Relaxed structures from a DFT study of H at the coincidence interface of Cu(111) with Ta-terminated rock-salt TaN(111)

They can include metastable forms and reference structures, such as a clean host or a free molecule. Learned potentials proposed many of the starting structures, and made any amorphous part.

A periodic cell (Cu91HN27Ta36), relaxed in r2SCAN with the first 31 atoms held:
155
Lattice="8.849 2.1896 0 -6.3207 6.5687 0 -0.1344 -0.0832 24.7872" pbc="T T T"
N 7.215 2.768 20.003
N 2.068 4.055 20.027
N 5.17 4.877 20.002
N -0.067 6.263 20.035
N 3.069 7.155 19.972
N 1.239 1.227 20.11
N 4.241 1.917 20.127
N -2.952 5.534 20.111
N -0.879 3.367 20.163
Ta 1.726 5.855 21.244
Ta 2.958 0.715 21.276
Ta 5.993 1.456 21.348
Ta 3.802 3.659 21.331
Ta 0.859 2.966 21.392
Ta -4.254 4.325 21.374
Ta -1.238 5.134 21.383
Ta -6.3 6.526 21.372
Ta -2.135 2.138 21.494
Cu 2.815 2.217 23.488
Cu 1.881 4.418 23.471
Cu -4.516 6.466 23.514
Cu 0.386 6.465 23.469
Cu 2.893 6.743 23.49
Cu -1.986 6.762 23.5
Cu 0.352 1.827 23.629
Cu 7.64 2.165 23.6
Cu 5.226 2.514 23.591
Cu -0.539 4.129 23.614
Cu -2.955 4.54 23.603
Cu 4.375 4.782 23.573
Cu -2.065 2.259 23.967
Cu 3.164 3.787 0.807
Cu -0.681 5.915 0.816
Cu 1.849 5.956 0.797
Cu 3.073 8.183 0.818
Cu 1.875 1.548 0.889
Cu 4.346 1.587 0.88
Cu 0.672 3.698 0.903
Cu -3.182 5.994 0.889
Cu 4.401 6.061 0.878
Cu 0.486 8.114 0.892
Cu -0.676 1.531 1.034
Cu -1.9 3.81 1.036
Cu 5.601 3.793 1.017
Cu 0.588 5.225 2.904
Cu 3.113 5.23 2.893
Cu 1.846 7.413 2.899
Cu 0.612 0.838 2.993
Cu 3.117 0.849 2.994
Cu -0.652 3.038 3.009
Cu 1.881 3.028 2.96
Cu 4.358 3.025 2.986
Cu 6.893 3.015 3.005
Cu 5.628 5.249 3.002
Cu -4.478 5.252 2.951
Cu -1.945 5.256 2.998
Cu -0.699 7.396 2.957
Cu -1.945 2.302 5.024
Cu 0.602 2.301 5.043
Cu 5.629 2.286 5.036
Cu 8.177 2.284 5.016
Cu -3.219 4.509 5.041
Cu -0.672 4.506 5.024
Cu 1.852 4.498 4.99
Cu 4.357 4.496 5.015
Cu 0.587 6.672 4.989
Cu 3.105 6.681 4.989
Cu 3.112 2.298 5.075
Cu -4.468 6.682 5.074
Cu -1.948 6.685 5.078
Cu -0.67 1.546 7.048
Cu 5.611 3.757 7.044
Cu -1.942 3.775 7.052
Cu 0.604 3.778 7.066
Cu 3.087 3.767 7.109
Cu -5.734 5.924 7.111
Cu 1.847 5.946 7.079
Cu -0.663 5.961 7.111
Cu 4.345 5.958 7.07
Cu 0.586 8.103 7.059
Cu 1.846 1.567 7.163
Cu 4.375 1.565 7.159
Cu -3.213 5.948 7.162
Cu -0.635 3.01 9.021
Cu 6.862 2.982 9.009
Cu 5.621 5.253 9.033
Cu 0.556 0.743 9.183
Cu 1.792 3.021 9.234
Cu 4.297 3.084 9.166
Cu -4.447 5.173 9.246
Cu -1.859 5.235 9.167
Cu 0.616 5.218 9.199
Cu 3.092 5.239 9.2
Cu -0.671 7.436 9.242
Cu 1.832 7.367 9.183
Cu 3.108 0.832 9.256
Cu -1.931 2.274 10.849
Cu 7.807 2.189 11.231
Cu 5.442 2.547 11.206
Cu -0.421 4.219 11.249
Cu 0.457 1.958 11.282
Cu 2.923 2.304 11.313
Cu -2.845 4.515 11.252
Cu 4.485 4.818 11.272
Cu -4.402 6.536 11.341
Cu -1.886 6.75 11.334
Cu 1.995 4.501 11.378
Cu 0.499 6.541 11.378
Cu 3.019 6.79 11.374
H 4.348 2.054 12.663
Ta -1.946 2.356 13.322
Ta 0.21 0.169 13.452
Ta 6.031 1.503 13.54
Ta 1.017 3.07 13.531
Ta 3.888 3.742 13.542
Ta -4.085 4.545 13.47
Ta -1.147 5.26 13.515
Ta 3.071 0.843 13.563
Ta 1.812 5.946 13.665
N 5.678 3.329 14.647
N 1.465 7.801 14.718
N -0.331 1.824 14.753
N -2.407 3.971 14.758
N 3.643 5.497 14.761
N -4.51 6.186 14.823
N 2.626 2.488 14.945
N 0.402 4.63 14.911
N -1.619 6.899 14.941
Ta 2.248 4.335 15.998
Ta 0.217 6.483 16.008
Ta 7.239 2.805 16.146
Ta 3.028 7.133 16.134
Ta 1.239 1.199 16.2
Ta 4.474 2.176 16.166
Ta -0.881 3.36 16.192
Ta 5.233 4.914 16.151
Ta -2.948 5.563 16.208
N 3.107 0.872 17.188
N 1.013 3.053 17.263
N -1.102 5.262 17.256
N 3.753 3.785 17.451
N 1.728 5.869 17.51
N -0.287 7.97 17.486
N -0.028 -0.035 17.597
N -4.234 4.333 17.579
N -2.106 2.156 17.681
Ta -0.269 1.837 18.715
Ta 2.545 2.357 18.701
Ta 5.4 3.09 18.707
Ta -2.37 4.012 18.708
Ta 0.35 4.539 18.707
Ta -4.469 6.22 18.663
Ta -1.756 6.795 18.704
Ta 3.375 5.327 18.886
Ta 1.254 7.527 18.905

A periodic cell (Cu90HN27Ta36), relaxed in r2SCAN with the first 31 atoms held:
154
Lattice="8.849 2.1896 0 -6.3207 6.5687 0 -0.1344 -0.0832 24.7872" pbc="T T T"
N 7.215 2.768 20.003
N 2.068 4.055 20.027
N 5.17 4.877 20.002
N -0.067 6.263 20.035
N 3.069 7.155 19.972
N 1.239 1.227 20.11
N 4.241 1.917 20.127
N -2.952 5.534 20.111
N -0.879 3.367 20.163
Ta 1.726 5.855 21.244
Ta 2.958 0.715 21.276
Ta 5.993 1.456 21.348
Ta 3.802 3.659 21.331
Ta 0.859 2.966 21.392
Ta -4.254 4.325 21.374
Ta -1.238 5.134 21.383
Ta -6.3 6.526 21.372
Ta -2.135 2.138 21.494
Cu 2.815 2.217 23.488
Cu 1.881 4.418 23.471
Cu -4.516 6.466 23.514
Cu 0.386 6.465 23.469
Cu 2.893 6.743 23.49
Cu -1.986 6.762 23.5
Cu 0.352 1.827 23.629
Cu 7.64 2.165 23.6
Cu 5.226 2.514 23.591
Cu -0.539 4.129 23.614
Cu -2.955 4.54 23.603
Cu 4.375 4.782 23.573
Cu -2.065 2.259 23.967
Cu 3.154 3.783 0.821
Cu -0.69 5.913 0.828
Cu 1.842 5.954 0.814
Cu 3.068 8.179 0.833
Cu 1.866 1.548 0.902
Cu 4.34 1.584 0.892
Cu 0.659 3.698 0.922
Cu -3.191 5.989 0.902
Cu 4.392 6.052 0.896
Cu 0.484 8.113 0.907
Cu 5.598 3.789 1.033
Cu -0.685 1.531 1.052
Cu -1.912 3.803 1.055
Cu 0.572 5.222 2.935
Cu 3.099 5.221 2.925
Cu 1.836 7.41 2.929
Cu 0.596 0.833 3.021
Cu 3.104 0.843 3.01
Cu -0.669 3.033 3.045
Cu 1.861 3.023 2.989
Cu 4.347 3.02 3.012
Cu 6.883 3.011 3.041
Cu -4.489 5.242 2.977
Cu -1.957 5.248 3.024
Cu 5.615 5.239 3.038
Cu -0.708 7.396 2.982
Cu 1.824 4.489 5.031
Cu 0.572 6.676 5.031
Cu 3.092 6.667 5.025
Cu -1.963 2.294 5.083
Cu 0.576 2.293 5.092
Cu 3.091 2.289 5.099
Cu 5.615 2.285 5.086
Cu 8.161 2.281 5.069
Cu -3.231 4.495 5.085
Cu -0.694 4.499 5.074
Cu 4.342 4.481 5.067
Cu -4.485 6.673 5.096
Cu -1.965 6.681 5.098
Cu -0.701 1.538 7.136
Cu 5.598 3.747 7.131
Cu -1.965 3.761 7.132
Cu 0.558 3.761 7.137
Cu 3.049 3.752 7.145
Cu 1.823 5.939 7.123
Cu 4.338 5.933 7.128
Cu -0.683 5.97 7.141
Cu 0.57 8.121 7.137
Cu 3.104 8.093 7.147
Cu 1.82 1.555 7.191
Cu 4.349 1.561 7.189
Cu -3.233 5.942 7.183
Cu 0.538 0.713 9.217
Cu -0.715 2.961 9.155
Cu 6.831 3.033 9.181
Cu 4.259 3.079 9.207
Cu 0.58 5.205 9.231
Cu 3.068 5.229 9.232
Cu 5.633 5.21 9.159
Cu -1.878 5.252 9.192
Cu 1.804 7.369 9.235
Cu 3.084 0.828 9.275
Cu 1.738 2.996 9.287
Cu -4.445 5.143 9.282
Cu -0.69 7.463 9.285
Cu 0.39 1.903 11.302
Cu 7.723 2.179 11.3
Cu 5.365 2.589 11.29
H -1.772 2.88 11.282
Cu -0.417 4.168 11.278
Cu -2.807 4.439 11.268
Cu 4.443 4.834 11.303
Cu 2.925 2.286 11.364
Cu 1.977 4.487 11.397
Cu -4.39 6.514 11.364
Cu 0.469 6.502 11.402
Cu -1.907 6.757 11.37
Cu 2.991 6.803 11.397
Ta -1.93 2.367 13.095
Ta 0.213 0.161 13.469
Ta 6.002 1.537 13.529
Ta 1.013 3.061 13.525
Ta 3.923 3.693 13.532
Ta -4.083 4.554 13.482
Ta -1.138 5.265 13.531
Ta 3.107 0.873 13.562
Ta 1.82 5.949 13.671
N 5.733 3.377 14.601
N -0.368 1.843 14.69
N -2.382 3.915 14.689
N 3.65 5.473 14.727
N 1.449 7.804 14.709
N -4.492 6.202 14.813
N 2.616 2.492 14.935
N 0.412 4.622 14.899
N -1.613 6.89 14.936
Ta 2.262 4.332 15.98
Ta 0.218 6.481 15.989
Ta 4.468 2.167 16.13
Ta 7.245 2.822 16.11
Ta 5.235 4.921 16.112
Ta 3.058 7.142 16.124
Ta 1.234 1.215 16.17
Ta -0.872 3.359 16.171
Ta -2.934 5.54 16.167
N 3.101 0.854 17.168
N -1.103 5.264 17.25
N 1.021 3.054 17.26
N 3.764 3.783 17.436
N 1.736 5.873 17.491
N -0.281 7.977 17.461
N -0.021 -0.037 17.581
N -4.23 4.341 17.578
N -2.111 2.158 17.66
Ta -0.269 1.834 18.706
Ta 2.552 2.353 18.694
Ta 5.399 3.083 18.705
Ta -2.37 4.016 18.703
Ta 0.348 4.537 18.691
Ta -4.463 6.23 18.664
Ta -1.754 6.803 18.697
Ta 3.38 5.321 18.881
Ta 1.25 7.531 18.895

A slab (Cu91HN27Ta36), relaxed in r2SCAN with the first 31 atoms held:
155
Lattice="8.849 2.1896 0 -6.3207 6.5687 0 0 0 35.55" pbc="T T F"
N 3.069 7.155 13.028
N 7.215 2.768 13.059
N 2.068 4.055 13.083
N 5.17 4.877 13.058
N -0.067 6.263 13.091
N 1.239 1.227 13.166
N 4.241 1.917 13.184
N -0.879 3.367 13.219
N -2.952 5.534 13.167
Ta 1.726 5.855 14.301
Ta -3.363 7.284 14.332
Ta 0.859 2.966 14.448
Ta 3.802 3.659 14.387
Ta -1.238 5.134 14.439
Ta 4.595 6.515 14.43
Ta -0.328 8.025 14.405
Ta 2.549 8.716 14.428
Ta 6.714 4.328 14.551
Cu 2.815 2.217 16.544
Cu 1.881 4.418 16.527
Cu 0.386 6.465 16.525
Cu 2.893 6.743 16.546
Cu 5.226 2.514 16.648
Cu 4.375 4.782 16.629
Cu -4.516 6.466 16.57
Cu -1.986 6.762 16.557
Cu 0.352 1.827 16.685
Cu 7.64 2.165 16.657
Cu -0.539 4.129 16.67
Cu -2.955 4.54 16.66
Cu -2.065 2.259 17.023
H -0.23 1.853 5.414
Ta 0.178 0.123 6.496
Ta -1.941 2.325 6.458
Ta -4.068 4.54 6.531
Ta 3.124 0.876 6.6
Ta 6.028 1.568 6.637
Ta 1.006 3.047 6.57
Ta 3.913 3.749 6.619
Ta -1.111 5.246 6.614
Ta 1.85 5.979 6.762
N -0.315 1.809 7.827
N 5.667 3.337 7.759
N -2.397 3.976 7.825
N 3.698 5.493 7.847
N -4.489 6.219 7.829
N 1.454 7.846 7.847
N 2.612 2.481 7.965
N 0.373 4.537 7.96
N -1.64 6.883 7.975
Ta 2.238 4.332 8.987
Ta 0.212 6.429 8.977
Ta 1.236 1.192 9.239
Ta 4.455 2.155 9.233
Ta 7.245 2.839 9.239
Ta 5.254 4.924 9.23
Ta -2.959 5.562 9.242
Ta 3.084 7.16 9.181
Ta -0.88 3.354 9.279
N 3.093 0.86 10.237
N 1.03 3.053 10.31
N -1.103 5.27 10.303
N 3.743 3.794 10.471
N 1.742 5.881 10.507
N -0.269 7.945 10.483
N 4.622 6.528 10.65
N 2.509 8.722 10.651
N 6.733 4.348 10.783
Ta 5.395 3.074 11.747
Ta -4.459 6.226 11.726
Ta -0.266 1.844 11.772
Ta 2.556 2.365 11.752
Ta -2.36 4.017 11.767
Ta 0.36 4.544 11.753
Ta -1.739 6.811 11.754
Ta 3.383 5.315 11.927
Ta 1.24 7.535 11.939
Cu 1.718 5.875 18.647
Cu 1.741 1.47 18.728
Cu 4.215 1.507 18.72
Cu 3.031 3.706 18.651
Cu -0.813 5.835 18.662
Cu -3.314 5.913 18.729
Cu 4.269 5.976 18.725
Cu 0.359 8.034 18.739
Cu 2.941 8.101 18.665
Cu 0.535 3.621 18.751
Cu -0.809 1.452 18.879
Cu -2.033 3.729 18.881
Cu 5.47 3.71 18.862
Cu 2.982 5.147 20.748
Cu 0.478 0.758 20.833
Cu 2.985 0.769 20.818
Cu 4.227 2.947 20.827
Cu 1.742 2.951 20.802
Cu 0.456 5.148 20.76
Cu -4.606 5.166 20.79
Cu -2.073 5.175 20.839
Cu -0.825 7.322 20.797
Cu 1.718 7.334 20.755
Cu 6.764 2.939 20.858
Cu -0.789 2.959 20.861
Cu 5.5 5.164 20.854
Cu 1.715 4.415 22.845
Cu 0.455 6.603 22.846
Cu 2.981 6.597 22.84
Cu -2.075 2.222 22.899
Cu 0.461 2.219 22.889
Cu 2.977 2.219 22.89
Cu 5.502 2.217 22.887
Cu 8.045 2.212 22.875
Cu -3.342 4.419 22.886
Cu -0.807 4.422 22.881
Cu 4.234 4.411 22.874
Cu -4.598 6.596 22.887
Cu -2.076 6.609 22.893
Cu -0.812 1.489 24.946
Cu -2.076 3.686 24.946
Cu 0.452 3.684 24.934
Cu 2.973 3.685 24.936
Cu 5.502 3.684 24.945
Cu -0.809 5.878 24.937
Cu 1.714 5.873 24.918
Cu 4.24 5.873 24.932
Cu 0.45 8.061 24.934
Cu 2.98 8.055 24.935
Cu 1.714 1.49 24.951
Cu 4.241 1.496 24.954
Cu -3.339 5.873 24.952
Cu 0.448 0.752 27
Cu 2.976 0.756 27.008
Cu -0.815 2.946 26.996
Cu 1.71 2.946 26.998
Cu 4.236 2.949 27.001
Cu 6.766 2.946 26.996
Cu -4.609 5.134 26.999
Cu -2.076 5.138 27.001
Cu 0.45 5.137 26.99
Cu 2.974 5.138 26.99
Cu 5.503 5.138 26.997
Cu -0.815 7.327 26.999
Cu 1.711 7.324 26.99
Cu -2.081 2.215 29.037
Cu 0.447 2.213 29.039
Cu 2.974 2.215 29.044
Cu 5.503 2.216 29.039
Cu 8.031 2.213 29.037
Cu -3.344 4.405 29.04
Cu -0.814 4.404 29.038
Cu 1.711 4.404 29.036
Cu 4.239 4.405 29.038
Cu -4.609 6.592 29.044
Cu -2.079 6.594 29.044
Cu 0.449 6.593 29.036
Cu 2.975 6.593 29.036

A slab (Cu91HN27Ta36), relaxed in r2SCAN with the first 31 atoms held:
155
Lattice="8.849 2.1896 0 -6.3207 6.5687 0 0 0 35.55" pbc="T T F"
N 3.069 7.155 13.028
N 7.215 2.768 13.059
N 2.068 4.055 13.083
N 5.17 4.877 13.058
N -0.067 6.263 13.091
N 1.239 1.227 13.166
N 4.241 1.917 13.184
N -0.879 3.367 13.219
N -2.952 5.534 13.167
Ta 1.726 5.855 14.301
Ta -3.363 7.284 14.332
Ta 0.859 2.966 14.448
Ta 3.802 3.659 14.387
Ta -1.238 5.134 14.439
Ta 4.595 6.515 14.43
Ta -0.328 8.025 14.405
Ta 2.549 8.716 14.428
Ta 6.714 4.328 14.551
Cu 2.815 2.217 16.544
Cu 1.881 4.418 16.527
Cu 0.386 6.465 16.525
Cu 2.893 6.743 16.546
Cu 5.226 2.514 16.648
Cu 4.375 4.782 16.629
Cu -4.516 6.466 16.57
Cu -1.986 6.762 16.557
Cu 0.352 1.827 16.685
Cu 7.64 2.165 16.657
Cu -0.539 4.129 16.67
Cu -2.955 4.54 16.66
Cu -2.065 2.259 17.023
H 7.268 2.746 5.616
Ta 0.21 0.117 6.525
Ta -1.957 2.373 6.475
Ta -4.076 4.531 6.531
Ta 3.104 0.878 6.6
Ta 5.984 1.529 6.621
Ta 0.994 3.043 6.607
Ta 3.905 3.755 6.631
Ta -1.122 5.237 6.604
Ta 1.844 5.978 6.764
N 5.674 3.323 7.745
N -0.33 1.81 7.826
N -2.408 3.979 7.848
N 1.425 7.857 7.821
N 3.701 5.494 7.864
N -4.479 6.203 7.852
N 2.617 2.463 7.975
N 0.354 4.55 7.971
N -1.637 6.88 7.976
Ta 2.233 4.32 8.981
Ta 0.218 6.436 8.987
Ta 1.232 1.201 9.243
Ta 4.455 2.159 9.227
Ta 7.242 2.834 9.238
Ta 5.252 4.901 9.237
Ta 3.052 7.155 9.17
Ta -0.879 3.351 9.289
Ta -2.942 5.571 9.258
N 3.09 0.864 10.243
N 1.031 3.056 10.317
N -1.097 5.269 10.313
N 3.736 3.789 10.476
N 1.742 5.873 10.509
N -0.275 7.946 10.489
N 4.614 6.53 10.621
N 2.51 8.719 10.648
N 6.735 4.345 10.786
Ta 5.396 3.074 11.748
Ta -4.461 6.22 11.724
Ta -0.268 1.838 11.77
Ta 2.556 2.362 11.756
Ta -2.369 4.015 11.765
Ta 0.36 4.544 11.757
Ta -1.744 6.808 11.756
Ta 3.384 5.317 11.927
Ta 1.239 7.537 11.937
Cu 1.719 5.879 18.647
Cu 1.742 1.474 18.729
Cu 4.216 1.511 18.72
Cu 3.032 3.71 18.651
Cu -0.812 5.839 18.662
Cu -3.313 5.917 18.728
Cu 4.27 5.979 18.724
Cu 0.36 8.038 18.739
Cu 2.942 8.104 18.664
Cu 0.537 3.625 18.751
Cu -0.808 1.456 18.879
Cu -2.032 3.733 18.88
Cu 5.471 3.714 18.862
Cu 2.984 5.154 20.748
Cu 0.48 0.765 20.834
Cu 2.987 0.775 20.818
Cu 1.744 2.958 20.801
Cu 4.229 2.953 20.828
Cu -4.604 5.173 20.789
Cu -2.071 5.181 20.838
Cu 0.458 5.154 20.759
Cu -0.824 7.329 20.798
Cu 1.72 7.341 20.755
Cu 6.766 2.946 20.858
Cu -0.787 2.966 20.861
Cu 5.502 5.171 20.853
Cu 1.718 4.424 22.845
Cu 0.458 6.612 22.846
Cu 2.983 6.606 22.84
Cu -2.073 2.231 22.899
Cu 0.463 2.228 22.889
Cu 2.98 2.228 22.89
Cu 5.505 2.227 22.887
Cu 8.047 2.222 22.875
Cu -3.339 4.428 22.886
Cu -0.804 4.431 22.881
Cu 4.237 4.42 22.874
Cu -4.595 6.606 22.887
Cu -2.073 6.618 22.892
Cu -0.809 1.5 24.945
Cu -2.073 3.698 24.946
Cu 0.455 3.696 24.934
Cu 2.976 3.697 24.935
Cu 5.505 3.695 24.944
Cu -0.806 5.889 24.937
Cu 1.718 5.884 24.917
Cu 4.244 5.885 24.932
Cu 0.454 8.072 24.934
Cu 2.984 8.066 24.935
Cu 1.718 1.501 24.951
Cu 4.244 1.507 24.953
Cu -3.336 5.885 24.952
Cu 0.452 0.765 27
Cu 2.98 0.769 27.007
Cu -0.811 2.958 26.995
Cu 1.714 2.959 26.998
Cu 4.239 2.961 27
Cu 6.77 2.959 26.996
Cu -4.605 5.147 26.999
Cu 0.454 5.15 26.99
Cu -2.072 5.151 27.001
Cu 2.978 5.15 26.99
Cu 5.507 5.151 26.996
Cu -0.811 7.34 26.999
Cu 1.715 7.337 26.99
Cu -2.077 2.228 29.037
Cu 0.451 2.226 29.039
Cu 2.979 2.228 29.044
Cu 5.507 2.229 29.039
Cu 8.035 2.226 29.037
Cu -3.339 4.418 29.039
Cu -0.81 4.417 29.037
Cu 1.715 4.417 29.035
Cu 4.243 4.419 29.038
Cu -4.605 6.605 29.044
Cu -2.075 6.607 29.043
Cu 0.453 6.606 29.036
Cu 2.979 6.606 29.035

A slab (Cu91HN27Ta36), relaxed in r2SCAN with the first 31 atoms held:
155
Lattice="8.849 2.1896 0 -6.3207 6.5687 0 0 0 35.55" pbc="T T F"
N 3.069 7.155 13.028
N 7.215 2.768 13.059
N 2.068 4.055 13.083
N 5.17 4.877 13.058
N -0.067 6.263 13.091
N 1.239 1.227 13.166
N 4.241 1.917 13.184
N -0.879 3.367 13.219
N -2.952 5.534 13.167
Ta 1.726 5.855 14.301
Ta -3.363 7.284 14.332
Ta 0.859 2.966 14.448
Ta 3.802 3.659 14.387
Ta -1.238 5.134 14.439
Ta 4.595 6.515 14.43
Ta -0.328 8.025 14.405
Ta 2.549 8.716 14.428
Ta 6.714 4.328 14.551
Cu 2.815 2.217 16.544
Cu 1.881 4.418 16.527
Cu 0.386 6.465 16.525
Cu 2.893 6.743 16.546
Cu 5.226 2.514 16.648
Cu 4.375 4.782 16.629
Cu -4.516 6.466 16.57
Cu -1.986 6.762 16.557
Cu 0.352 1.827 16.685
Cu 7.64 2.165 16.657
Cu -0.539 4.129 16.67
Cu -2.955 4.54 16.66
Cu -2.065 2.259 17.023
H -4.45 6.243 5.409
Ta 0.167 0.122 6.501
Ta -1.951 2.326 6.498
Ta -4.069 4.521 6.503
Ta 3.128 0.884 6.568
Ta 6.01 1.562 6.612
Ta 1.007 3.041 6.596
Ta 3.916 3.743 6.614
Ta -1.12 5.25 6.597
Ta 1.85 5.98 6.756
N -0.314 1.815 7.818
N 5.655 3.315 7.777
N -2.397 3.981 7.822
N 3.695 5.503 7.849
N -4.486 6.21 7.811
N 1.443 7.839 7.838
N 2.628 2.467 7.962
N 0.351 4.54 7.953
N -1.627 6.894 7.963
Ta 2.232 4.328 8.968
Ta 0.219 6.427 8.973
Ta 1.232 1.18 9.224
Ta 4.445 2.148 9.249
Ta 7.264 2.846 9.233
Ta 5.259 4.934 9.232
Ta -2.968 5.555 9.23
Ta 3.088 7.173 9.196
Ta -0.877 3.356 9.281
N 3.086 0.85 10.233
N 1.034 3.049 10.298
N -1.107 5.273 10.297
N 3.742 3.804 10.46
N 1.742 5.874 10.504
N -0.257 7.949 10.473
N 4.625 6.532 10.655
N 2.51 8.728 10.665
N 6.732 4.343 10.781
Ta 2.56 2.373 11.746
Ta 5.393 3.07 11.742
Ta -4.456 6.23 11.731
Ta -1.733 6.816 11.747
Ta -0.267 1.849 11.771
Ta -2.357 4.014 11.768
Ta 0.36 4.543 11.752
Ta 3.38 5.314 11.925
Ta 1.238 7.534 11.937
Cu 1.716 5.884 18.648
Cu 1.739 1.479 18.73
Cu 4.213 1.514 18.721
Cu 3.029 3.714 18.653
Cu -0.814 5.843 18.663
Cu -3.315 5.921 18.729
Cu 4.267 5.984 18.724
Cu 0.357 8.043 18.741
Cu 2.939 8.109 18.665
Cu 0.534 3.631 18.754
Cu -0.81 1.461 18.882
Cu -2.035 3.736 18.881
Cu 5.468 3.719 18.863
Cu 2.98 5.16 20.75
Cu 0.476 0.771 20.837
Cu 2.983 0.781 20.82
Cu 1.74 2.964 20.805
Cu 4.224 2.959 20.829
Cu -4.608 5.178 20.791
Cu -2.076 5.187 20.84
Cu 0.454 5.161 20.763
Cu -0.828 7.335 20.8
Cu 1.715 7.348 20.757
Cu -0.791 2.972 20.863
Cu 6.761 2.953 20.861
Cu 5.498 5.177 20.855
Cu 1.712 4.432 22.848
Cu 0.452 6.62 22.849
Cu 2.977 6.614 22.842
Cu -2.079 2.239 22.902
Cu 0.457 2.236 22.893
Cu 2.974 2.236 22.893
Cu 5.498 2.234 22.89
Cu 8.041 2.229 22.879
Cu -3.345 4.436 22.889
Cu -0.81 4.438 22.884
Cu 4.231 4.428 22.877
Cu -4.601 6.613 22.89
Cu -2.079 6.625 22.895
Cu -0.817 1.508 24.95
Cu -2.081 3.706 24.95
Cu 0.448 3.704 24.938
Cu 2.969 3.705 24.939
Cu 5.497 3.704 24.948
Cu -0.813 5.897 24.94
Cu 1.711 5.893 24.921
Cu 4.236 5.893 24.935
Cu 0.446 8.081 24.938
Cu 2.976 8.075 24.939
Cu 1.71 1.51 24.955
Cu 4.237 1.516 24.957
Cu -3.343 5.893 24.955
Cu 0.444 0.774 27.004
Cu 2.971 0.778 27.011
Cu -0.819 2.967 27
Cu 1.705 2.968 27.002
Cu 4.231 2.97 27.005
Cu 6.762 2.968 27
Cu -4.613 5.156 27.003
Cu -2.081 5.16 27.005
Cu 0.445 5.159 26.994
Cu 2.969 5.159 26.994
Cu 5.498 5.16 27
Cu -0.819 7.348 27.003
Cu 1.707 7.346 26.994
Cu -2.086 2.237 29.041
Cu 0.442 2.235 29.043
Cu 2.97 2.237 29.048
Cu 5.499 2.238 29.043
Cu 8.027 2.236 29.041
Cu -3.348 4.427 29.044
Cu -0.819 4.426 29.042
Cu 1.707 4.426 29.04
Cu 4.234 4.428 29.042
Cu -4.614 6.614 29.048
Cu -2.084 6.616 29.048
Cu 0.444 6.615 29.04
Cu 2.971 6.615 29.04
